Relaxed structures from a DFT study of atomic H adsorbed on Rh(111) precovered with 2.5 (EtCp) per nm²

They can include metastable forms and reference structures, such as a clean host or a free molecule. Learned potentials proposed many of the starting structures, and made any amorphous part.

A slab (C28H37Rh100), relaxed in rev-vdW-DF2 with the first 50 atoms held:
165
Lattice="13.4753 0 0 -6.7377 11.67 0 0 0 25" pbc="T T F"
Rh 0 1.556 6
Rh 2.695 1.556 6
Rh 5.39 1.556 6
Rh 8.085 1.556 6
Rh 10.78 1.556 6
Rh -1.347 3.89 6
Rh 1.348 3.89 6
Rh 4.043 3.89 6
Rh 6.738 3.89 6
Rh 9.433 3.89 6
Rh -2.695 6.224 6
Rh 0 6.224 6
Rh 2.695 6.224 6
Rh 5.39 6.224 6
Rh 8.085 6.224 6
Rh -4.043 8.558 6
Rh -1.347 8.558 6
Rh 1.348 8.558 6
Rh 4.043 8.558 6
Rh 6.738 8.558 6
Rh -5.39 10.892 6
Rh -2.695 10.892 6
Rh 0 10.892 6
Rh 2.695 10.892 6
Rh 5.39 10.892 6
Rh 1.348 0.778 8.2
Rh 4.043 0.778 8.2
Rh 6.738 0.778 8.2
Rh 9.433 0.778 8.2
Rh 12.128 0.778 8.2
Rh 0 3.112 8.2
Rh 2.695 3.112 8.2
Rh 5.39 3.112 8.2
Rh 8.085 3.112 8.2
Rh 10.78 3.112 8.2
Rh -1.347 5.446 8.2
Rh 1.348 5.446 8.2
Rh 4.043 5.446 8.2
Rh 6.738 5.446 8.2
Rh 9.433 5.446 8.2
Rh -2.695 7.78 8.2
Rh 0 7.78 8.2
Rh 2.695 7.78 8.2
Rh 5.39 7.78 8.2
Rh 8.085 7.78 8.2
Rh -4.043 10.114 8.2
Rh -1.347 10.114 8.2
Rh 1.348 10.114 8.2
Rh 4.043 10.114 8.2
Rh 6.738 10.114 8.2
Rh 2.693 -0.001 10.335
Rh -0.004 0.007 10.373
Rh 5.392 0.021 10.366
Rh 8.092 0.02 10.37
Rh 10.78 0.01 10.357
Rh -1.349 2.333 10.372
Rh 1.332 2.331 10.368
Rh 4.059 2.337 10.369
Rh 6.744 2.341 10.377
Rh 9.431 2.338 10.394
Rh -0.019 4.664 10.364
Rh 2.692 4.67 10.375
Rh 5.403 4.675 10.377
Rh 8.084 4.678 10.4
Rh 10.781 4.662 10.391
Rh -1.356 6.994 10.361
Rh 1.358 6.989 10.37
Rh 4.046 7 10.38
Rh 6.747 6.986 10.39
Rh 9.428 6.998 10.376
Rh -2.707 9.331 10.365
Rh 0.001 9.339 10.364
Rh 2.715 9.328 10.378
Rh 5.378 9.327 10.392
Rh 8.089 9.316 10.372
Rh 2.693 1.534 12.498
Rh 1.348 3.894 12.491
Rh 4.008 3.865 12.491
Rh 9.431 3.895 12.493
Rh -0.012 6.209 12.525
Rh -1.348 8.606 12.527
Rh 1.34 8.594 12.519
Rh 6.726 8.586 12.501
Rh -5.38 10.906 12.5
Rh -2.709 10.91 12.499
Rh 0.002 10.887 12.497
Rh 2.704 10.897 12.508
Rh 5.386 10.874 12.513
Rh 10.787 1.543 12.599
Rh 6.725 3.889 12.597
Rh -2.688 6.241 12.571
Rh 5.377 6.221 12.582
Rh 0.022 1.533 12.716
Rh 5.361 1.543 12.728
Rh 8.085 1.543 12.705
Rh -1.336 3.896 12.704
Rh 2.672 6.204 12.683
Rh 8.086 6.249 12.748
Rh -4.036 8.603 12.701
Rh 4.023 8.569 12.792
H -0.032 7.797 13.503
C 11.295 1.833 14.633
C 6.711 3.326 14.634
C 4.854 6.386 14.62
C -3.054 6.569 14.618
C 7.435 1.065 14.73
C 12.64 1.225 14.702
C 5.529 2.44 14.708
C 7.886 2.429 14.689
C 11.515 3.296 14.692
C -0.547 3.556 14.727
C 3.5 5.799 14.656
C 9.052 6.018 14.711
C 2.535 6.857 14.727
C -3.207 8.036 14.67
C 5.952 1.062 14.771
C 0.17 2.256 14.764
C 8.117 7.108 14.762
C 4.663 7.85 14.75
C 3.256 8.151 14.835
C -4.603 8.382 14.773
H 3.314 4.781 15.005
H -2.401 8.69 15.014
H 3.895 10.878 15.038
H 8.015 0.237 15.143
H 12.801 0.213 15.08
H 4.569 2.783 15.102
H 8.847 2.76 15.082
H 10.768 3.975 15.101
H -0.098 4.466 15.134
H 8.846 5.03 15.125
H 1.525 6.746 15.126
H 4.137 0.02 15.237
H 1.945 1.143 15.216
H 10.479 1.386 15.208
H 2.175 2.893 15.174
H 6.723 4.253 15.217
H 5.643 5.889 15.192
H -2.222 6.103 15.157
H 7.14 7.043 15.234
H 5.438 8.496 15.166
H 1.713 9.598 15.2
H 7.336 9.834 15.152
H -1.16 10.664 15.19
H -4.495 10.464 15.257
C 1.477 2.101 15.501
C -5.121 9.592 15.511
C -1.533 11.653 15.514
C 2.643 9.242 15.682
C 3.566 10.414 15.983
H 4.462 10.093 16.538
H 2.329 8.765 16.633
H 3.055 11.176 16.592
C 5.358 0.129 17.036
C 1.286 2.16 17.024
C -5.134 9.379 17.032
H 6.416 0.072 17.336
H 0.845 3.12 17.334
H 7.696 8.533 17.313
H 4.963 1.098 17.38
H 0.616 1.357 17.366
H -4.12 9.166 17.407
H 2.25 2.045 17.543
H -5.507 10.277 17.549
H -1.925 11.001 17.562

A slab (C28H37Rh100), relaxed in rev-vdW-DF2 with the first 50 atoms held:
165
Lattice="13.4753 0 0 -6.7377 11.67 0 0 0 25" pbc="T T F"
Rh 0 1.556 6
Rh 2.695 1.556 6
Rh 5.39 1.556 6
Rh 8.085 1.556 6
Rh 10.78 1.556 6
Rh -1.347 3.89 6
Rh 1.348 3.89 6
Rh 4.043 3.89 6
Rh 6.738 3.89 6
Rh 9.433 3.89 6
Rh -2.695 6.224 6
Rh 0 6.224 6
Rh 2.695 6.224 6
Rh 5.39 6.224 6
Rh 8.085 6.224 6
Rh -4.043 8.558 6
Rh -1.347 8.558 6
Rh 1.348 8.558 6
Rh 4.043 8.558 6
Rh 6.738 8.558 6
Rh -5.39 10.892 6
Rh -2.695 10.892 6
Rh 0 10.892 6
Rh 2.695 10.892 6
Rh 5.39 10.892 6
Rh 1.348 0.778 8.2
Rh 4.043 0.778 8.2
Rh 6.738 0.778 8.2
Rh 9.433 0.778 8.2
Rh 12.128 0.778 8.2
Rh 0 3.112 8.2
Rh 2.695 3.112 8.2
Rh 5.39 3.112 8.2
Rh 8.085 3.112 8.2
Rh 10.78 3.112 8.2
Rh -1.347 5.446 8.2
Rh 1.348 5.446 8.2
Rh 4.043 5.446 8.2
Rh 6.738 5.446 8.2
Rh 9.433 5.446 8.2
Rh -2.695 7.78 8.2
Rh 0 7.78 8.2
Rh 2.695 7.78 8.2
Rh 5.39 7.78 8.2
Rh 8.085 7.78 8.2
Rh -4.043 10.114 8.2
Rh -1.347 10.114 8.2
Rh 1.348 10.114 8.2
Rh 4.043 10.114 8.2
Rh 6.738 10.114 8.2
Rh -2.696 4.668 10.333
Rh 2.695 0.008 10.378
Rh 5.387 0.004 10.374
Rh 1.359 2.329 10.385
Rh 4.046 2.333 10.374
Rh 6.733 2.328 10.385
Rh 9.445 2.323 10.374
Rh 12.119 2.331 10.372
Rh 0.004 4.681 10.372
Rh 2.7 4.689 10.372
Rh 5.384 4.676 10.358
Rh 8.083 4.678 10.373
Rh -1.337 6.997 10.368
Rh 1.351 7.004 10.373
Rh 4.04 7.006 10.391
Rh 6.736 7.001 10.373
Rh 9.417 7.001 10.372
Rh -2.699 9.339 10.368
Rh 0.011 9.337 10.357
Rh 2.698 9.341 10.396
Rh 5.391 9.331 10.392
Rh 8.064 9.332 10.372
Rh 1.365 11.658 10.365
Rh 4.042 11.669 10.376
Rh 6.729 11.666 10.356
Rh 8.075 1.539 12.511
Rh 0.011 1.581 12.501
Rh -1.365 3.901 12.506
Rh 1.338 3.875 12.498
Rh 4.04 3.909 12.508
Rh 6.723 3.892 12.512
Rh 9.475 3.919 12.523
Rh -2.696 6.212 12.5
Rh -4.024 8.579 12.499
Rh -1.378 8.571 12.499
Rh 4.038 8.559 12.492
Rh -5.409 10.892 12.506
Rh 0.004 10.874 12.503
Rh 5.396 6.209 12.591
Rh 1.315 8.565 12.594
Rh -2.703 10.882 12.607
Rh 5.402 10.909 12.584
Rh 2.677 1.564 12.745
Rh 5.399 1.558 12.685
Rh 10.796 1.588 12.744
Rh -0.036 6.211 12.725
Rh 2.681 6.218 12.712
Rh 8.114 6.228 12.722
Rh 6.749 8.56 12.723
Rh 2.689 10.904 12.724
H 8.074 3.119 13.443
C 5.893 6.439 14.633
C 1.263 8.025 14.632
C 4.956 11.182 14.626
C -2.683 11.486 14.639
C 5.26 0.671 14.675
C 11.531 0.979 14.704
C 3.386 2.087 14.746
C 4.861 2.053 14.716
C 2.022 5.776 14.737
C 7.255 5.87 14.707
C 0.096 7.121 14.706
C 2.452 7.146 14.689
C 6.073 7.907 14.699
C 7.478 8.205 14.748
C 3.585 10.626 14.693
C 9.381 0.04 14.758
C 2.892 0.736 14.76
C 10.134 1.317 14.809
C 0.537 5.75 14.776
C 8.23 6.927 14.778
H -5.584 11.157 14.922
H 6.223 0.301 15.029
H 12.322 1.632 15.08
H 5.473 2.864 15.114
H 7.443 4.859 15.076
H -0.874 7.46 15.079
H 3.411 7.484 15.083
H 5.305 8.569 15.098
H 3.381 9.633 15.092
H 2.829 2.921 15.18
H 0.169 3.675 15.174
H 2.619 4.973 15.175
H 10.061 5.891 15.209
H 5.082 5.956 15.193
H -3.273 7.654 15.192
H 1.243 8.968 15.192
H 7.901 9.112 15.185
H -2.683 10.539 15.194
H 5.762 10.706 15.196
H 1.646 11.625 15.196
H 10.108 3.416 15.283
H -1.27 4.695 15.251
H 0.905 1.168 15.39
C 1.624 0.336 15.461
H 8.55 2.606 15.469
C -0.199 4.66 15.516
C -3.929 6.822 15.509
C 9.633 2.482 15.63
C -4.887 11.627 16.931
C -0.028 4.788 17.038
C 9.357 6.848 17.033
H -4.222 10.755 17.024
C 9.914 2.271 17.126
H 10.995 2.184 17.317
H 1.033 4.733 17.326
H -0.424 5.75 17.398
H 8.737 6.002 17.367
H 8.861 7.776 17.357
H -5.842 11.379 17.419
H 2.311 0.791 17.484
H 9.434 1.351 17.494
H -3.147 6.784 17.549
H -0.565 3.981 17.561
H 9.531 3.116 17.718

A slab (C28H37Rh100), relaxed in rev-vdW-DF2 with the first 50 atoms held:
165
Lattice="13.4753 0 0 -6.7377 11.67 0 0 0 25" pbc="T T F"
Rh 0 1.556 6
Rh 2.695 1.556 6
Rh 5.39 1.556 6
Rh 8.085 1.556 6
Rh 10.78 1.556 6
Rh -1.347 3.89 6
Rh 1.348 3.89 6
Rh 4.043 3.89 6
Rh 6.738 3.89 6
Rh 9.433 3.89 6
Rh -2.695 6.224 6
Rh 0 6.224 6
Rh 2.695 6.224 6
Rh 5.39 6.224 6
Rh 8.085 6.224 6
Rh -4.043 8.558 6
Rh -1.347 8.558 6
Rh 1.348 8.558 6
Rh 4.043 8.558 6
Rh 6.738 8.558 6
Rh -5.39 10.892 6
Rh -2.695 10.892 6
Rh 0 10.892 6
Rh 2.695 10.892 6
Rh 5.39 10.892 6
Rh 1.348 0.778 8.2
Rh 4.043 0.778 8.2
Rh 6.738 0.778 8.2
Rh 9.433 0.778 8.2
Rh 12.128 0.778 8.2
Rh 0 3.112 8.2
Rh 2.695 3.112 8.2
Rh 5.39 3.112 8.2
Rh 8.085 3.112 8.2
Rh 10.78 3.112 8.2
Rh -1.347 5.446 8.2
Rh 1.348 5.446 8.2
Rh 4.043 5.446 8.2
Rh 6.738 5.446 8.2
Rh 9.433 5.446 8.2
Rh -2.695 7.78 8.2
Rh 0 7.78 8.2
Rh 2.695 7.78 8.2
Rh 5.39 7.78 8.2
Rh 8.085 7.78 8.2
Rh -4.043 10.114 8.2
Rh -1.347 10.114 8.2
Rh 1.348 10.114 8.2
Rh 4.043 10.114 8.2
Rh 6.738 10.114 8.2
Rh 1.349 2.336 10.335
Rh 10.78 0 10.363
Rh -1.345 2.346 10.361
Rh 9.427 2.345 10.354
Rh 4.044 2.351 10.37
Rh 6.737 2.357 10.367
Rh -2.696 4.672 10.373
Rh -0.022 4.675 10.377
Rh 2.704 4.666 10.367
Rh 5.393 4.672 10.373
Rh 8.081 4.671 10.391
Rh -4.034 6.997 10.397
Rh -1.367 7.004 10.393
Rh 1.343 7.012 10.388
Rh 4.051 7 10.355
Rh 6.742 7.004 10.396
Rh -5.386 9.329 10.38
Rh -2.693 9.323 10.377
Rh -0.004 9.332 10.376
Rh 2.686 9.324 10.376
Rh 5.409 9.318 10.374
Rh -6.718 11.653 10.363
Rh -4.046 11.659 10.374
Rh -1.339 11.667 10.381
Rh 1.331 11.667 10.366
Rh 10.786 1.539 12.5
Rh 0.015 1.562 12.495
Rh 2.674 1.571 12.504
Rh 5.387 1.552 12.498
Rh 8.089 1.565 12.505
Rh 1.346 3.873 12.499
Rh 0.017 6.214 12.499
Rh 2.673 6.233 12.506
Rh 8.085 6.222 12.494
Rh 4.04 8.522 12.531
Rh -2.695 10.933 12.497
Rh 2.698 10.925 12.512
Rh 5.394 10.924 12.511
Rh 9.427 3.867 12.575
Rh 5.367 6.23 12.587
Rh -4.036 8.568 12.586
Rh -1.349 8.582 12.601
Rh -1.326 3.856 12.699
Rh 4.003 3.879 12.718
Rh 6.721 3.882 12.719
Rh -2.682 6.209 12.749
Rh 1.349 8.555 12.718
Rh 6.737 8.565 12.723
Rh -5.382 10.923 12.728
Rh 0.003 10.928 12.717
H 4.051 10.117 13.469
C 9.877 4.032 14.621
C 5.316 5.7 14.629
C -4.478 8.853 14.63
C -0.874 8.937 14.634
C 6.023 3.434 14.743
C 11.215 3.411 14.665
C 4.13 4.824 14.695
C 6.485 4.794 14.697
C 10.106 5.492 14.713
C 0.471 8.324 14.704
C 7.632 8.29 14.7
C -4.647 10.32 14.702
C -0.649 10.395 14.707
H 8.178 1.072 14.761
C 4.539 3.443 14.774
C -1.246 4.432 14.77
C -1.954 5.735 14.762
C 1.457 9.365 14.75
C 6.683 9.365 14.752
C -6.049 10.649 14.783
C 0.765 10.677 14.786
H 11.365 2.383 15.006
H 7.446 5.114 15.099
H 3.164 5.185 15.059
H 9.366 6.173 15.132
H 0.642 7.316 15.087
H 7.435 7.293 15.093
H 2.463 9.227 15.147
H -3.86 10.978 15.08
H -1.404 11.074 15.111
H 12.6 0.395 15.168
H 4.109 1.381 15.169
H 2.702 2.445 15.244
H 6.592 2.609 15.174
H 9.051 3.562 15.168
H 0.781 5.007 15.184
H -1.508 6.608 15.233
H 5.31 6.645 15.184
H -3.674 8.377 15.201
H -1.698 8.518 15.221
H 5.677 9.278 15.169
H 0.76 1.059 15.279
H 0.484 3.271 15.253
C 0.147 0.176 15.525
C 8.063 0.234 15.488
C 3.77 2.376 15.512
C 0.05 4.249 15.52
H 3.449 11.431 15.453
C 9.407 0.029 16.184
H 7.308 0.577 16.221
H 9.721 0.959 16.683
H 2.619 10.907 16.947
C 3.939 2.494 17.035
C -0.146 4.339 17.041
C -6.603 11.621 17.045
H 4.996 2.399 17.327
H -0.548 5.321 17.335
H 6.24 10.761 17.315
H 3.577 3.469 17.395
H -0.851 3.569 17.391
H -5.587 11.423 17.422
H -0.257 0.837 17.566
H 3.37 1.706 17.553
H 0.81 4.192 17.567

A slab (C28H37Rh100), relaxed in rev-vdW-DF2 with the first 50 atoms held:
165
Lattice="13.4753 0 0 -6.7377 11.67 0 0 0 25" pbc="T T F"
Rh 0 1.556 6
Rh 2.695 1.556 6
Rh 5.39 1.556 6
Rh 8.085 1.556 6
Rh 10.78 1.556 6
Rh -1.347 3.89 6
Rh 1.348 3.89 6
Rh 4.043 3.89 6
Rh 6.738 3.89 6
Rh 9.433 3.89 6
Rh -2.695 6.224 6
Rh 0 6.224 6
Rh 2.695 6.224 6
Rh 5.39 6.224 6
Rh 8.085 6.224 6
Rh -4.043 8.558 6
Rh -1.347 8.558 6
Rh 1.348 8.558 6
Rh 4.043 8.558 6
Rh 6.738 8.558 6
Rh -5.39 10.892 6
Rh -2.695 10.892 6
Rh 0 10.892 6
Rh 2.695 10.892 6
Rh 5.39 10.892 6
Rh 1.348 0.778 8.2
Rh 4.043 0.778 8.2
Rh 6.738 0.778 8.2
Rh 9.433 0.778 8.2
Rh 12.128 0.778 8.2
Rh 0 3.112 8.2
Rh 2.695 3.112 8.2
Rh 5.39 3.112 8.2
Rh 8.085 3.112 8.2
Rh 10.78 3.112 8.2
Rh -1.347 5.446 8.2
Rh 1.348 5.446 8.2
Rh 4.043 5.446 8.2
Rh 6.738 5.446 8.2
Rh 9.433 5.446 8.2
Rh -2.695 7.78 8.2
Rh 0 7.78 8.2
Rh 2.695 7.78 8.2
Rh 5.39 7.78 8.2
Rh 8.085 7.78 8.2
Rh -4.043 10.114 8.2
Rh -1.347 10.114 8.2
Rh 1.348 10.114 8.2
Rh 4.043 10.114 8.2
Rh 6.738 10.114 8.2
Rh 2.694 0.001 10.335
Rh -0.002 0.008 10.37
Rh 5.391 0.022 10.366
Rh 8.09 0.022 10.368
Rh 10.779 0.01 10.355
Rh 1.332 2.332 10.371
Rh 4.057 2.338 10.369
Rh 6.743 2.342 10.377
Rh 9.43 2.338 10.393
Rh 12.127 2.333 10.372
Rh -0.021 4.661 10.368
Rh 2.692 4.675 10.382
Rh 5.402 4.676 10.379
Rh 8.084 4.677 10.4
Rh 10.781 4.66 10.392
Rh -1.355 6.992 10.362
Rh 1.356 6.988 10.37
Rh 4.046 6.999 10.378
Rh 6.748 6.985 10.391
Rh 9.429 6.997 10.376
Rh -2.706 9.33 10.365
Rh 0 9.338 10.364
Rh 2.713 9.329 10.372
Rh 5.382 9.329 10.386
Rh 8.091 9.315 10.372
Rh 2.693 1.535 12.499
Rh 1.35 3.897 12.497
Rh 4.008 3.87 12.495
Rh 9.43 3.892 12.494
Rh -0.01 6.204 12.528
Rh -1.349 8.605 12.527
Rh 1.338 8.592 12.516
Rh 6.733 8.587 12.498
Rh -5.377 10.905 12.499
Rh -2.709 10.909 12.499
Rh 0.002 10.887 12.496
Rh 2.703 10.898 12.503
Rh 5.39 10.876 12.509
Rh 10.785 1.535 12.593
Rh 6.724 3.89 12.595
Rh -2.686 6.235 12.57
Rh 5.375 6.217 12.59
Rh 0.024 1.532 12.716
Rh 5.36 1.544 12.728
Rh 8.083 1.542 12.707
Rh -1.338 3.885 12.718
Rh 2.673 6.213 12.705
Rh 8.087 6.247 12.749
Rh -4.033 8.6 12.702
Rh 4.034 8.575 12.736
H -0.037 7.796 13.5
C 11.281 1.77 14.632
C 6.707 3.334 14.634
C 4.849 6.437 14.629
C -3.049 6.55 14.618
C 7.431 1.073 14.733
C 12.634 1.181 14.697
C 5.525 2.449 14.708
C 7.882 2.437 14.69
C 11.482 3.237 14.7
C -0.584 3.517 14.742
C 3.473 5.9 14.694
C 9.053 6.008 14.712
C 2.548 6.995 14.737
C 4.709 7.909 14.708
C -3.192 8.018 14.669
C 5.947 1.071 14.774
C 0.15 2.226 14.771
C 8.126 7.105 14.764
C 3.314 8.267 14.776
C -4.585 8.374 14.775
H -2.381 8.666 15.011
H 12.806 0.167 15.066
H 4.563 2.795 15.096
H 8.843 2.766 15.084
H 10.725 3.908 15.104
H 3.256 4.9 15.076
H 8.84 5.022 15.125
H 1.533 6.929 15.132
H 5.501 8.551 15.102
H 4.13 0.038 15.245
H 8.011 0.247 15.151
H 1.942 1.138 15.218
H 10.469 1.298 15.198
H 2.147 2.891 15.176
H 6.717 4.264 15.213
H -0.149 4.428 15.16
H 5.624 5.929 15.21
H -2.22 6.075 15.155
H 7.149 7.045 15.237
H 1.753 9.668 15.204
H 7.376 9.85 15.158
H -1.175 10.672 15.183
H -4.445 10.449 15.276
H 3.386 10.354 15.263
C 1.462 2.089 15.505
C 2.789 9.464 15.53
C -5.088 9.586 15.52
C -1.539 11.662 15.516
C 5.361 0.127 17.038
C 1.275 2.145 17.029
C 2.826 9.242 17.05
C -5.111 9.362 17.039
H 6.419 0.059 17.332
H 0.822 3.099 17.34
H 2.224 8.367 17.338
H 7.701 8.527 17.311
H 4.976 1.097 17.39
H 0.617 1.332 17.373
H -4.104 9.126 17.416
H 3.857 9.07 17.398
H 2.243 2.043 17.544
H 2.428 10.118 17.584
H -5.468 10.263 17.561
H -1.927 11 17.561

A slab (C28H36Rh100), relaxed in rev-vdW-DF2 with the first 50 atoms held:
164
Lattice="13.4753 0 0 -6.7377 11.67 0 0 0 25" pbc="T T F"
Rh 0 1.556 6
Rh 2.695 1.556 6
Rh 5.39 1.556 6
Rh 8.085 1.556 6
Rh 10.78 1.556 6
Rh -1.347 3.89 6
Rh 1.348 3.89 6
Rh 4.043 3.89 6
Rh 6.738 3.89 6
Rh 9.433 3.89 6
Rh -2.695 6.224 6
Rh 0 6.224 6
Rh 2.695 6.224 6
Rh 5.39 6.224 6
Rh 8.085 6.224 6
Rh -4.043 8.558 6
Rh -1.347 8.558 6
Rh 1.348 8.558 6
Rh 4.043 8.558 6
Rh 6.738 8.558 6
Rh -5.39 10.892 6
Rh -2.695 10.892 6
Rh 0 10.892 6
Rh 2.695 10.892 6
Rh 5.39 10.892 6
Rh 1.348 0.778 8.2
Rh 4.043 0.778 8.2
Rh 6.738 0.778 8.2
Rh 9.433 0.778 8.2
Rh 12.128 0.778 8.2
Rh 0 3.112 8.2
Rh 2.695 3.112 8.2
Rh 5.39 3.112 8.2
Rh 8.085 3.112 8.2
Rh 10.78 3.112 8.2
Rh -1.347 5.446 8.2
Rh 1.348 5.446 8.2
Rh 4.043 5.446 8.2
Rh 6.738 5.446 8.2
Rh 9.433 5.446 8.2
Rh -2.695 7.78 8.2
Rh 0 7.78 8.2
Rh 2.695 7.78 8.2
Rh 5.39 7.78 8.2
Rh 8.085 7.78 8.2
Rh -4.043 10.114 8.2
Rh -1.347 10.114 8.2
Rh 1.348 10.114 8.2
Rh 4.043 10.114 8.2
Rh 6.738 10.114 8.2
Rh 2.693 0 10.336
Rh -0.001 0.007 10.371
Rh 5.392 0.023 10.367
Rh 8.09 0.023 10.369
Rh 10.78 0.01 10.355
Rh 1.332 2.331 10.371
Rh 4.057 2.337 10.369
Rh 6.742 2.342 10.378
Rh 9.431 2.339 10.393
Rh 12.127 2.332 10.372
Rh -0.021 4.657 10.367
Rh 2.692 4.675 10.382
Rh 5.402 4.677 10.38
Rh 8.084 4.677 10.401
Rh 10.781 4.661 10.393
Rh -1.357 6.993 10.356
Rh 1.355 6.988 10.362
Rh 4.046 6.999 10.377
Rh 6.747 6.985 10.393
Rh 9.429 6.996 10.377
Rh -2.708 9.332 10.365
Rh 0.001 9.338 10.36
Rh 2.715 9.332 10.369
Rh 5.383 9.329 10.387
Rh 8.092 9.314 10.372
Rh 2.695 1.534 12.499
Rh 1.349 3.896 12.498
Rh 4.007 3.87 12.496
Rh 9.431 3.892 12.495
Rh -0.011 6.23 12.504
Rh -1.322 8.584 12.505
Rh 1.315 8.571 12.497
Rh 6.733 8.584 12.499
Rh -5.375 10.902 12.501
Rh -2.707 10.905 12.502
Rh 0.002 10.867 12.497
Rh 2.7 10.896 12.503
Rh 5.39 10.874 12.509
Rh 10.785 1.535 12.593
Rh 6.723 3.891 12.595
Rh -2.672 6.24 12.573
Rh 5.368 6.218 12.599
Rh 0.025 1.531 12.715
Rh 5.362 1.541 12.728
Rh 8.081 1.539 12.708
Rh -1.335 3.887 12.72
Rh 2.659 6.219 12.691
Rh 8.089 6.247 12.745
Rh -4.024 8.599 12.706
Rh 4.029 8.578 12.733
C 11.282 1.775 14.632
C 6.704 3.341 14.633
C 4.802 6.446 14.634
C -3.047 6.548 14.619
C 7.427 1.081 14.735
C 12.633 1.182 14.696
C 7.879 2.443 14.69
C 5.522 2.457 14.707
C 11.487 3.241 14.7
C -0.577 3.516 14.741
C 3.419 5.922 14.687
C 9.055 6.005 14.708
C 2.502 7.028 14.713
C 4.675 7.919 14.712
C -3.191 8.016 14.671
C 5.943 1.079 14.775
C 0.153 2.223 14.77
C 8.127 7.1 14.761
C 3.283 8.29 14.764
C -4.585 8.371 14.775
H -2.38 8.665 15.014
H 12.801 0.166 15.064
H 4.56 2.805 15.091
H 8.84 2.773 15.082
H 10.733 3.914 15.107
H 3.189 4.928 15.076
H 8.843 5.019 15.121
H 1.481 6.975 15.099
H 5.469 8.554 15.112
H 8.007 0.256 15.155
H 1.937 1.124 15.221
H 10.469 1.306 15.199
H 2.154 2.876 15.172
H 6.714 4.273 15.209
H -0.139 4.425 15.162
H 5.568 5.933 15.225
H -2.222 6.075 15.164
H 7.147 7.037 15.23
H 1.727 9.704 15.172
H 7.37 9.838 15.163
H -1.182 10.681 15.186
H 4.125 0.049 15.251
H -4.454 10.447 15.274
H 3.365 10.378 15.252
C 5.194 0.002 15.52
C 1.463 2.08 15.504
C 2.758 9.492 15.512
C -5.091 9.581 15.521
C 5.361 0.138 17.041
C 1.278 2.144 17.028
C 2.774 9.269 17.032
C -5.107 9.358 17.041
H 6.42 0.067 17.333
H 0.832 3.102 17.336
H 2.16 8.399 17.311
H 7.711 8.519 17.315
H 4.979 1.109 17.393
H 0.614 1.337 17.376
H -4.097 9.129 17.414
H 3.798 9.089 17.393
H 2.244 2.036 17.544
H 2.374 10.148 17.56
H -5.468 10.257 17.563
H -1.928 11.013 17.567
